Relaxed point defects in Sn2W3O8 (R3m)

Each is one defect in a periodic cell, named by the atoms that it adds and removes. Nearby atoms may have rearranged, and its site needn't be the most stable one. Unless it was free, the lattice is the bulk crystal's, which may come from another functional.

Sn in place of one W atom (O32Sn9W11, charge -1, atomic moments summing to 0.9 μB), loosely relaxed in r2SCAN+rVV10:
52
Lattice="-5.704 -3.2932 6.8855 0 6.5864 6.8855 -5.704 3.2932 -6.8855" pbc="T T T"
Sn -5.792 3.319 -4.523
O -5.667 1.654 -1.211
O -7.116 4.073 -1.177
O -4.309 4.131 -1.21
O -2.894 1.648 -1.056
O -8.405 1.552 -0.99
O -5.701 6.579 -0.976
W -4.399 2.57 0.036
W -5.704 4.764 0.046
Sn -9.903 2.423 0.056
W -6.894 2.531 0.078
O -1.466 0.865 1.028
O -7.074 0.788 1.127
O -4.25 0.83 1.064
O -2.895 3.319 1.139
O -7.13 5.78 1.078
O -4.314 5.777 1.109
O -5.719 8.224 1.079
O -9.887 0.703 1.177
O -8.405 3.263 1.183
O -5.648 3.303 1.518
Sn -5.627 -0.045 2.405
Sn -8.615 4.997 2.364
Sn -2.917 4.965 2.472
Sn -8.687 1.727 4.271
Sn -2.919 1.577 4.423
Sn -5.73 6.591 4.351
O -7.234 0.885 5.509
O -2.844 3.306 5.633
O -1.434 5.743 5.627
O -4.267 5.754 5.637
O -8.585 3.304 5.683
O -7.117 5.716 5.681
O -9.94 5.763 5.711
O -5.703 -1.611 5.758
O -4.305 0.809 5.774
O -5.722 3.33 5.827
W -7.094 -0.604 6.829
W -5.879 1.514 6.837
W -9.832 4.198 6.934
W -7.278 4.16 6.93
W -4.13 4.195 6.883
W -1.59 4.211 6.894
W -2.845 6.418 6.881
W -8.495 6.344 6.966
O -4.335 2.491 7.925
O -7.175 2.497 8.048
O -5.696 4.913 7.953
O -5.62 -0.048 8.175
O -2.855 4.945 8.348
O -8.543 4.88 8.408
Sn -5.675 3.385 11.301
